Relaxed structures from a DFT study of the asymmetric 21.8° grain boundary (1 -5 3)/(1 -17 5) (Σ21) in CsCl-type RuAl

They can include metastable forms and reference structures, such as a clean host or a free molecule. Learned potentials proposed many of the starting structures, and made any amorphous part.

A form of the boundary (178 Al and 178 Ru atoms), relaxed in r2SCAN:
356
Lattice="11.1615 0 0.0012 5.5807 14.1498 -0.0091 -3.9944 -2.733 30.5746" pbc="T T T"
Ru 5.581 0 0
Ru 11.13 4.724 0.062
Al 2.366 3.753 0.249
Al 7.993 8.487 0.242
Al 13.558 13.216 0.258
Ru 4.777 2.82 0.429
Ru 4.797 12.284 0.501
Ru 10.374 7.561 0.591
Al 7.176 1.885 0.705
Al 12.75 6.595 0.804
Al 7.194 11.321 0.751
Ru 3.985 5.636 0.915
Ru 9.548 0.941 1.008
Ru 9.58 10.385 1.102
Al 6.39 4.713 1.165
Al 0.791 -0.003 1.269
Al 11.948 9.448 1.396
Ru 8.754 3.772 1.505
Ru 14.356 8.496 1.496
Al 5.611 7.534 1.636
Ru 8.762 13.196 1.556
Al 11.132 2.806 1.766
Al 11.156 12.245 1.866
Ru 2.35 1.878 2.01
Ru 7.982 6.622 2.003
Al 4.847 10.372 2.121
Ru 13.58 11.321 2.069
Al 4.757 0.925 2.249
Al 10.344 5.687 2.332
Ru 7.145 0.003 2.525
Ru 7.235 9.435 2.511
Ru 12.727 4.699 2.563
Al 3.973 3.771 2.673
Al 15.119 13.25 2.772
Ru 6.348 2.828 2.94
Al 9.604 8.504 2.883
Ru 6.392 12.258 3.03
Al 3.2 6.594 3.156
Ru 11.999 7.514 3.161
Al 8.727 1.885 3.294
Ru 5.564 5.679 3.394
Al 8.774 11.322 3.391
Ru 11.116 0.93 3.551
Al 7.939 4.759 3.731
Al 2.324 -0.02 3.834
Al 13.529 9.424 3.775
Ru 11.165 10.344 3.786
Ru 4.828 8.513 3.86
Ru 10.324 3.781 4.016
Ru 10.3 13.214 4.122
Al 7.215 7.578 4.238
Al 1.455 2.781 4.309
Al 12.692 12.287 4.293
Ru 3.859 1.9 4.44
Ru 4.067 11.27 4.397
Ru 9.54 6.635 4.632
Al 6.306 0.994 4.744
Al 6.477 10.345 4.715
Ru 3.037 4.722 4.931
Al 11.869 5.637 4.949
Al 5.529 3.816 5.077
Ru 8.693 -0.03 5.17
Al 5.503 13.197 5.22
Ru 8.828 9.51 5.314
Al 11.222 8.285 5.449
Ru 7.849 2.945 5.515
Al 4.765 6.662 5.451
Al 10.22 1.941 5.712
Ru 7.802 12.294 5.823
Al 4.101 9.2 5.987
Al 10.199 11.508 6.013
Al 9.466 4.711 6.127
Ru 7.066 5.771 6.051
Al 3.877 0.076 6.265
Ru 1.35 0.866 6.307
Ru 14.087 11.473 6.461
Al 2.931 2.729 6.557
Ru 2.436 7.354 6.569
Ru 6.524 8.511 6.595
Ru 11.979 13.34 6.627
Ru 11.789 3.653 6.812
Ru 5.352 2.047 6.884
Al 8.871 7.522 6.94
Ru 12.046 10.104 6.946
Ru 5.505 11.088 6.981
Ru 4.25 4.84 7.073
Ru 11.005 6.215 7.43
Al 9.538 -0.635 7.484
Al 7.886 1.614 7.529
Al 6.532 4.126 7.768
Ru 7.943 10.549 7.796
Al 4.702 7.139 7.976
Ru 6.503 13.162 8.028
Ru 10.509 1.53 8.222
Al 3.109 9.509 8.243
Ru 8.882 4.04 8.387
Al 2.213 5.47 8.465
Al 12.775 12.004 8.52
Al 5.628 0.361 8.623
Ru 7.102 6.695 8.61
Al 12.025 8.036 8.732
Al 4.167 2.923 8.833
Ru 5.62 9.281 8.871
Al 10.372 10.435 8.92
Ru 4.061 11.667 9.137
Al 8.778 12.85 9.125
Al 1.645 1.336 9.206
Ru 8.027 0.014 9.366
Al 11.167 3.854 9.401
Ru 6.494 2.518 9.576
Al 9.509 6.303 9.554
Ru 4.814 5.136 9.66
Ru 3.16 7.58 9.774
Al 7.977 8.811 9.784
Ru 12.696 10.099 9.997
Al 6.438 11.369 10.012
Al -0.741 -0.265 10.169
Ru 11.118 12.62 10.162
Ru 3.958 0.962 10.293
Al 8.878 2.246 10.307
Ru 2.362 3.551 10.339
Al 7.244 4.771 10.469
Ru 11.928 6.055 10.451
Al 5.591 7.325 10.698
Ru 10.359 8.504 10.679
Ru 8.777 10.997 10.824
Al 3.972 9.785 10.9
Ru 1.609 -0.574 10.99
Al 13.565 12.289 11.116
Ru 0.048 1.948 11.178
Al 6.387 0.649 11.286
Al 4.785 3.184 11.414
Ru 9.592 4.45 11.36
Al 3.143 5.703 11.522
Ru 7.985 6.962 11.53
Al 12.732 8.186 11.704
Ru 6.377 9.481 11.749
Al 11.116 10.7 11.884
Ru 4.8 11.996 11.941
Al 3.943 -0.937 12.044
Ru 8.802 0.373 12.124
Al 2.376 1.633 12.17
Ru 7.209 2.889 12.298
Al 0.785 4.152 12.303
Ru 5.592 5.385 12.43
Al 10.36 6.633 12.475
Ru 3.977 7.886 12.612
Al 8.765 9.154 12.652
Ru 13.535 10.398 12.806
Al 7.199 11.685 12.81
Al 0.029 0.061 12.979
Ru 11.941 12.91 12.982
Ru 4.771 1.288 13.135
Al 9.605 2.575 13.154
Ru 3.176 3.82 13.268
Al 7.992 5.093 13.33
Ru 1.577 6.315 13.44
Al 6.387 7.585 13.507
Ru 11.14 8.823 13.609
Al 4.775 10.1 13.692
Ru 9.552 11.343 13.775
Ru 2.384 -0.266 13.928
Al 14.347 12.614 13.873
Al 7.173 0.974 14.043
Ru 0.8 2.258 14.092
Al 5.571 3.495 14.206
Ru 10.363 4.763 14.262
Al 3.979 6.003 14.369
Ru 8.766 7.271 14.432
Al 2.372 8.508 14.544
Ru 7.164 9.79 14.598
Al 11.94 11.017 14.721
Ru 5.584 12.313 14.764
Al 4.771 -0.602 14.885
Ru 9.575 0.678 14.938
Al 3.186 1.933 15.039
Ru 7.976 3.188 15.116
Al 1.593 4.441 15.204
Ru 6.376 5.698 15.287
Al 11.158 6.955 15.369
Ru 4.775 8.208 15.457
Al 9.565 9.463 15.534
Ru 3.176 10.718 15.635
Al 7.98 11.997 15.688
Ru 7.167 -0.917 15.809
Al 0.811 0.379 15.852
Ru 5.587 1.606 15.975
Al 10.38 2.888 16.029
Ru 3.985 4.124 16.141
Al 8.772 5.393 16.204
Ru 2.388 6.633 16.312
Al 7.18 7.901 16.367
Ru 11.951 9.138 16.482
Al 5.578 10.422 16.53
Ru 10.368 11.662 16.645
Al -1.596 -1.218 16.7
Ru 3.2 0.053 16.798
Al 7.976 1.296 16.881
Ru 1.611 2.573 16.964
Al 6.364 3.811 17.067
Ru 11.174 5.081 17.133
Al 4.759 6.303 17.243
Ru 9.575 7.576 17.305
Al 3.146 8.821 17.419
Ru 7.98 10.108 17.438
Ru 0.811 -1.514 17.591
Al 12.722 11.335 17.594
Al 5.553 -0.289 17.764
Ru -0.784 0.997 17.767
Al 3.986 2.242 17.921
Ru 8.774 3.51 17.961
Al 2.391 4.762 18.098
Ru 7.159 6.011 18.144
Al 11.966 7.244 18.27
Ru 5.542 8.507 18.276
Al 10.375 9.762 18.403
Ru 3.949 11.023 18.45
Al 8.808 12.332 18.529
Ru 7.951 -0.6 18.633
Al 1.636 0.696 18.69
Ru 6.374 1.915 18.824
Al 0.019 3.21 18.869
Ru 4.766 4.433 19.044
Al 9.608 5.693 19.052
Ru 3.159 6.945 19.213
Al 7.966 8.212 19.16
Al 6.364 10.747 19.287
Ru 12.703 9.448 19.396
Al -0.814 -0.893 19.457
Ru 11.142 11.97 19.583
Ru 3.974 0.399 19.749
Al 8.779 1.611 19.673
Ru 2.392 2.892 19.895
Al 7.16 4.071 19.875
Ru 0.823 5.341 20.122
Al 5.507 6.625 20.104
Ru 10.389 7.845 20.234
Al 3.873 9.15 20.266
Ru 8.793 10.434 20.28
Ru 1.634 -1.224 20.411
Al 13.492 11.661 20.404
Al 6.313 0.027 20.561
Ru 0.055 1.297 20.576
Al 4.774 2.585 20.789
Ru 9.591 3.816 20.799
Ru 7.938 6.26 20.913
Al 3.242 5.093 21.02
Ru 6.257 8.878 20.997
Al 1.584 7.542 21.172
Ru 4.724 11.382 21.207
Al 3.973 -1.454 21.448
Ru 8.691 -0.271 21.436
Al 11.106 10.06 21.367
Al 2.379 0.961 21.653
Ru 7.131 2.115 21.702
Al 8.584 8.473 21.74
Al 0.726 3.36 21.841
Ru 5.649 4.701 21.963
Al 7.123 11.034 21.951
Al -0.024 -0.609 22.053
Al 10.539 5.926 22.109
Ru 3.869 7.356 22.186
Al 9.642 1.887 22.33
Ru 2.242 9.866 22.351
Ru 6.248 -1.766 22.545
Al 8.049 4.257 22.597
Ru 4.809 0.847 22.777
Al 6.219 7.27 22.805
Al 4.865 9.782 23.044
Ru 1.746 5.181 23.143
Al 3.213 12.031 23.089
Ru 8.501 6.556 23.5
Ru 7.246 0.308 23.592
Ru 0.705 1.292 23.627
Al 3.88 3.874 23.633
Ru 7.399 9.349 23.689
Ru 0.962 7.743 23.761
Ru 0.772 -1.944 23.946
Ru 6.227 2.885 23.978
Ru 10.315 4.041 24.005
Al 9.82 8.666 24.016
Ru -1.336 -0.077 24.112
Ru 11.401 10.53 24.266
Al 8.874 11.32 24.308
Al 3.285 6.685 24.446
Ru 5.685 5.625 24.523
Al 2.552 -0.112 24.56
Al 8.65 2.196 24.586
Ru 4.949 -0.899 24.75
Al 2.531 9.455 24.861
Al 1.529 3.111 25.124
Al 7.986 4.733 25.122
Ru 4.902 8.451 25.058
Ru 3.923 1.886 25.259
Al 7.248 -1.802 25.353
Ru 4.058 11.426 25.403
Al 7.222 7.579 25.496
Al 0.882 5.759 25.625
Ru 9.714 6.674 25.642
Al 6.445 10.402 25.829
Al 6.274 1.051 25.858
Ru 3.211 4.761 25.941
Ru 8.892 9.496 26.133
Ru 8.684 0.125 26.176
Al 0.059 -0.892 26.281
Al 5.536 3.818 26.336
Al 11.296 8.615 26.264
Ru 2.451 -1.818 26.451
Ru 2.427 7.614 26.558
Ru 7.923 2.882 26.713
Al 10.427 11.416 26.739
Ru 1.586 1.052 26.787
Al -0.778 1.972 26.798
Al 4.812 6.637 26.842
Ru 1.635 10.466 27.022
Al 3.977 0.074 27.182
Ru 7.187 5.717 27.18
Al 4.024 9.511 27.279
Ru 0.752 3.882 27.412
Al 9.551 4.802 27.417
Ru 6.359 -0.862 27.543
Ru 6.403 8.568 27.633
Al 3.147 2.892 27.691
Al -2.368 -1.854 27.801
Al 8.778 7.625 27.9
Ru 0.024 6.697 28.01
Ru 5.606 11.392 28.048
Ru 5.516 1.96 28.062
Al 2.407 5.709 28.241
Al 7.994 10.471 28.324
Ru -0.828 0.075 28.504
Al 7.904 1.024 28.452
Ru 4.769 4.773 28.57
Ru 10.401 9.518 28.563
Al 1.595 -0.849 28.707
Al 1.619 8.59 28.807
Al 7.14 3.862 28.937
Ru 3.989 -1.8 29.017
Ru -1.605 2.9 29.077
Ru 3.997 7.624 29.069
Al 0.803 1.948 29.177
Al 11.96 11.398 29.305
Al 6.361 6.683 29.408
Ru 3.171 1.011 29.472
Ru 3.203 10.455 29.566
Ru 8.766 5.759 29.658
Al 5.557 0.075 29.822
Al 0.001 4.801 29.769
Al 5.575 9.511 29.868
Ru 2.377 3.835 29.982
Ru -3.208 -0.888 30.071
Ru 7.974 8.576 30.145
Al -0.807 -1.82 30.315
Al 4.759 2.909 30.331
Al 10.385 7.643 30.324
Ru 1.621 6.672 30.511

A form of the boundary (178 Al and 178 Ru atoms), relaxed in r2SCAN:
356
Lattice="11.1615 0 0.0107 5.5807 14.1498 0.0063 -3.8123 -2.7294 30.5386" pbc="T T T"
Ru 11.144 4.716 0.041
Al 2.38 3.76 0.245
Al 7.983 8.494 0.244
Al 13.559 13.212 0.258
Ru 4.787 2.817 0.451
Ru 15.953 12.279 0.499
Ru 10.372 7.563 0.567
Al 7.186 1.878 0.716
Al 7.191 11.326 0.744
Al 12.75 6.596 0.794
Ru 3.986 5.638 0.94
Ru 9.557 0.938 1.013
Ru 9.579 10.386 1.074
Al 6.395 4.712 1.184
Al 0.793 -0.002 1.27
Al 11.946 9.442 1.369
Ru 8.767 3.77 1.511
Ru 14.346 8.487 1.511
Ru 8.764 13.205 1.546
Al 5.611 7.534 1.652
Al 11.144 2.81 1.769
Al 11.146 12.244 1.856
Ru 2.365 1.882 2.012
Ru 7.997 6.621 1.996
Ru 13.542 11.322 2.051
Al 4.811 10.386 2.161
Al 4.769 0.919 2.265
Al 10.357 5.684 2.302
Ru 7.153 -0.006 2.529
Ru 7.221 9.447 2.503
Ru 12.734 4.702 2.558
Al 3.976 3.766 2.703
Al 9.59 8.506 2.834
Al 15.122 13.236 2.783
Ru 6.371 2.822 2.951
Ru 6.389 12.257 3.012
Al 3.183 6.582 3.193
Ru 11.975 7.52 3.151
Al 8.749 1.885 3.301
Ru 5.579 5.668 3.411
Al 8.772 11.338 3.355
Ru 11.132 0.935 3.554
Al 7.964 4.783 3.731
Al 2.335 -0.027 3.828
Al 13.495 9.411 3.798
Ru 11.143 10.332 3.752
Ru 4.801 8.49 3.87
Ru 10.345 3.812 4.018
Ru 10.317 13.198 4.126
Al 7.197 7.588 4.194
Al 1.482 2.788 4.308
Al 12.696 12.257 4.309
Ru 15.161 11.249 4.409
Ru 3.876 1.881 4.459
Ru 9.559 6.705 4.654
Al 6.435 10.354 4.69
Al 6.345 0.975 4.757
Al 11.905 5.673 4.925
Ru 3.059 4.714 4.973
Al 5.551 3.799 5.07
Ru 8.747 -0.025 5.178
Al 5.54 13.133 5.189
Ru 8.804 9.456 5.288
Ru 7.883 2.981 5.522
Al 4.817 6.671 5.46
Al 11.245 8.359 5.511
Al 10.248 1.955 5.714
Ru 7.869 12.259 5.781
Al 4.059 9.302 5.957
Al 10.306 11.411 5.997
Al 9.493 4.752 6.119
Ru 7.185 5.879 6.074
Al 3.901 0.052 6.285
Ru 1.382 0.864 6.286
Ru 2.489 7.341 6.503
Al 14.291 11.897 6.491
Al 2.959 2.736 6.583
Ru 6.566 8.511 6.587
Ru 11.993 13.307 6.639
Ru 12.535 10.192 6.658
Ru 11.798 3.699 6.775
Ru 5.403 2.047 6.879
Ru 5.594 11.072 6.974
Ru 4.359 4.838 7.071
Ru 8.972 7.676 7.116
Ru 11.022 6.256 7.43
Al 9.904 -0.346 7.502
Al 7.963 1.63 7.502
Al 6.647 4.134 7.728
Ru 8.048 10.439 7.695
Al 4.776 7.147 7.97
Ru 6.704 13.176 8.044
Ru 10.715 1.729 8.291
Al 3.281 9.557 8.274
Ru 9.003 4.061 8.394
Al 2.314 5.476 8.439
Al 12.83 11.979 8.489
Al 5.738 0.386 8.62
Ru 7.162 6.686 8.623
Al 12.162 8.086 8.617
Al 4.261 2.931 8.834
Al 10.478 10.419 8.835
Ru 5.717 9.269 8.889
Ru 4.18 11.756 9.067
Al 8.925 12.857 9.124
Al 1.799 1.305 9.245
Ru 8.158 0.016 9.299
Al 11.278 3.945 9.441
Ru 6.605 2.536 9.553
Al 9.573 6.309 9.583
Ru 4.888 5.149 9.651
Al 8.09 8.798 9.75
Ru 3.248 7.594 9.766
Ru 12.797 10.104 9.939
Al 6.545 11.376 9.985
Ru 11.225 12.624 10.129
Al -0.611 -0.23 10.183
Ru 4.088 0.978 10.306
Al 8.975 2.254 10.31
Ru 2.46 3.56 10.35
Ru 12.035 6.102 10.416
Al 7.322 4.782 10.468
Ru 10.468 8.506 10.607
Al 5.673 7.327 10.698
Ru 8.89 10.992 10.789
Al 4.08 9.819 10.881
Ru 1.731 -0.579 10.994
Al 13.679 12.305 11.077
Ru 0.155 1.972 11.183
Al 6.518 0.658 11.258
Al 4.896 3.203 11.405
Ru 9.681 4.466 11.368
Al 3.243 5.719 11.518
Ru 8.069 6.975 11.531
Al 12.827 8.215 11.689
Ru 6.485 9.495 11.727
Al 11.222 10.706 11.851
Ru 4.911 12.013 11.923
Al 4.059 -0.936 12.033
Ru 8.907 0.384 12.102
Al 2.483 1.638 12.17
Ru 7.313 2.9 12.289
Al 0.882 4.18 12.298
Ru 5.691 5.399 12.428
Al 10.459 6.653 12.452
Ru 4.072 7.908 12.595
Al 8.875 9.164 12.617
Ru 13.638 10.418 12.775
Al 7.307 11.693 12.794
Al 0.137 0.076 12.97
Ru 12.051 12.92 12.955
Ru 4.882 1.298 13.12
Al 9.709 2.581 13.151
Ru 3.28 3.833 13.256
Al 8.092 5.102 13.328
Ru 1.676 6.333 13.423
Al 6.48 7.606 13.497
Ru 11.237 8.837 13.577
Al 4.88 10.117 13.671
Ru 9.656 11.351 13.753
Ru 2.492 -0.257 13.92
Al 14.454 12.629 13.851
Al 7.28 0.982 14.029
Ru 0.906 2.271 14.086
Al 5.676 3.504 14.197
Ru 10.467 4.779 14.251
Al 4.079 6.02 14.355
Ru 8.867 7.287 14.411
Al 2.47 8.527 14.522
Ru 7.27 9.806 14.578
Al 12.043 11.03 14.696
Ru 5.688 12.327 14.751
Al 4.878 -0.589 14.866
Ru 9.682 0.687 14.928
Al 3.292 1.947 15.026
Ru 8.084 3.196 15.106
Al 1.699 4.452 15.191
Ru 6.48 5.711 15.271
Al 11.26 6.97 15.351
Ru 4.876 8.227 15.436
Al 9.667 9.476 15.516
Ru 3.277 10.736 15.614
Al 8.081 12.012 15.676
Ru 7.271 -0.905 15.792
Al 0.916 0.392 15.846
Ru 5.689 1.617 15.964
Al 10.489 2.895 16.02
Ru 4.092 4.136 16.131
Al 8.88 5.403 16.188
Ru 2.492 6.644 16.291
Al 7.283 7.919 16.345
Ru 12.053 9.151 16.457
Al 5.679 10.44 16.514
Ru 10.467 11.679 16.622
Al -1.495 -1.206 16.691
Ru 3.303 0.072 16.789
Al 8.079 1.305 16.872
Ru 1.722 2.585 16.965
Al 6.479 3.817 17.045
Ru 11.283 5.089 17.12
Al 4.867 6.321 17.214
Ru 9.679 7.59 17.286
Al 3.25 8.841 17.392
Ru 8.077 10.125 17.422
Ru 0.908 -1.497 17.587
Al 12.822 11.347 17.572
Al 5.652 -0.27 17.748
Ru -0.679 1.004 17.768
Al 4.084 2.259 17.925
Ru 8.887 3.515 17.947
Al 2.5 4.769 18.091
Ru 7.268 6.024 18.114
Al 12.077 7.243 18.244
Ru 5.646 8.523 18.253
Al 10.476 9.785 18.373
Ru 4.052 11.039 18.44
Al 8.9 12.358 18.51
Ru 8.048 -0.59 18.62
Al 1.737 0.716 18.692
Ru 6.474 1.928 18.815
Al 0.132 3.208 18.853
Ru 4.89 4.448 19.011
Al 9.716 5.704 19.024
Al 8.063 8.22 19.137
Ru 3.278 6.957 19.175
Al 6.441 10.764 19.285
Ru 12.804 9.451 19.359
Al -0.72 -0.882 19.465
Ru 11.228 12.002 19.549
Al 8.879 1.603 19.661
Ru 4.069 0.43 19.754
Al 7.286 4.095 19.844
Ru 2.491 2.916 19.935
Ru 0.924 5.321 20.127
Al 5.637 6.641 20.075
Ru 10.499 7.862 20.193
Al 3.984 9.169 20.232
Ru 8.871 10.444 20.236
Ru 1.734 -1.202 20.414
Al 13.57 11.653 20.36
Al 6.414 0.046 20.557
Ru 0.162 1.319 20.604
Al 4.87 2.625 20.793
Ru 9.711 3.828 20.777
Ru 8.071 6.274 20.891
Al 3.386 5.113 20.96
Ru 6.354 8.886 20.989
Al 1.681 7.478 21.101
Ru 4.801 11.407 21.243
Al 11.16 10.117 21.297
Al 4.034 -1.435 21.419
Ru 8.779 -0.334 21.476
Al 2.481 1.004 21.707
Ru 7.242 2.154 21.653
Al 8.698 8.492 21.709
Al 0.797 3.337 21.925
Ru 5.797 4.736 21.919
Al 7.221 11.036 21.922
Al 0.129 -0.557 22.053
Al 10.645 5.947 22.104
Ru 3.956 7.361 22.148
Al 9.678 1.866 22.268
Ru 2.244 9.694 22.251
Ru 6.255 -1.753 22.498
Al 8.183 4.276 22.572
Ru 4.912 0.984 22.848
Al 6.312 7.289 22.815
Al 4.996 9.792 23.04
Al 3.055 11.768 23.04
Ru 1.937 5.167 23.113
Ru 3.987 3.746 23.427
Ru 8.6 6.584 23.472
Ru 7.365 0.35 23.568
Ru 7.556 9.376 23.663
Ru 1.161 7.724 23.767
Ru 0.967 -1.884 23.903
Ru 0.424 1.231 23.884
Ru 6.393 2.912 23.955
Ru 10.47 4.082 24.039
Al 10 8.687 23.959
Al -1.332 -0.474 24.052
Ru 11.577 10.559 24.257
Al 9.058 11.37 24.257
Al 3.466 6.671 24.423
Al 2.653 0.011 24.546
Ru 5.774 5.544 24.468
Al 8.9 2.121 24.586
Ru 5.09 -0.837 24.762
Al 2.711 9.468 24.828
Al 1.714 3.064 25.031
Ru 5.076 8.442 25.021
Al 8.142 4.751 25.082
Ru 4.155 1.967 25.254
Al 7.419 -1.71 25.353
Ru 4.212 11.447 25.364
Al 7.408 7.624 25.473
Al 1.054 5.75 25.618
Ru 9.9 6.708 25.569
Al 6.614 10.447 25.786
Al 6.524 1.068 25.852
Ru 3.4 4.718 25.888
Ru -2.202 0.174 26.133
Ru 9.083 9.542 26.083
Al 0.263 -0.834 26.233
Al 11.477 8.634 26.234
Al 5.762 3.834 26.348
Ru 2.642 -1.775 26.417
Ru 2.614 7.61 26.524
Al -0.536 2.012 26.745
Ru 8.158 2.933 26.672
Al 10.624 11.449 26.715
Ru 1.816 1.091 26.791
Al 4.995 6.64 26.812
Ru 1.827 10.488 26.989
Ru 7.38 5.754 27.132
Al 4.187 0.085 27.188
Al 4.21 9.537 27.242
Al 9.776 4.84 27.349
Ru 0.984 3.903 27.391
Ru 6.57 -0.834 27.53
Ru 6.588 8.601 27.592
Al 3.369 2.917 27.708
Al -2.163 -1.813 27.76
Al 8.983 7.657 27.84
Ru 5.738 1.975 28.039
Ru 0.225 6.72 27.984
Ru 5.806 11.429 28.014
Al 2.602 5.738 28.241
Al 8.19 10.503 28.277
Al 8.148 1.037 28.381
Ru -0.583 0.101 28.491
Ru 4.962 4.801 28.546
Ru 10.594 9.54 28.53
Al 1.813 -0.822 28.686
Al 1.816 8.613 28.773
Al 7.348 3.888 28.89
Ru 4.195 -1.782 28.996
Ru -1.387 2.935 29.032
Ru 4.192 7.653 29.032
Al 1.013 1.981 29.174
Al 12.166 11.424 29.273
Al 6.564 6.711 29.358
Ru 3.38 1.036 29.468
Ru 3.402 10.485 29.529
Ru 8.973 5.784 29.602
Al 0.209 4.826 29.748
Al 5.768 0.097 29.799
Al 5.773 9.544 29.827
Ru -2.994 -0.856 30.044
Ru 2.587 3.86 29.976
Ru 8.172 8.606 30.091
Al -0.6 -1.789 30.284
Al 4.976 2.929 30.298
Al 10.579 7.662 30.297
Ru 1.768 -2.729 30.539
Ru 1.815 6.706 30.502
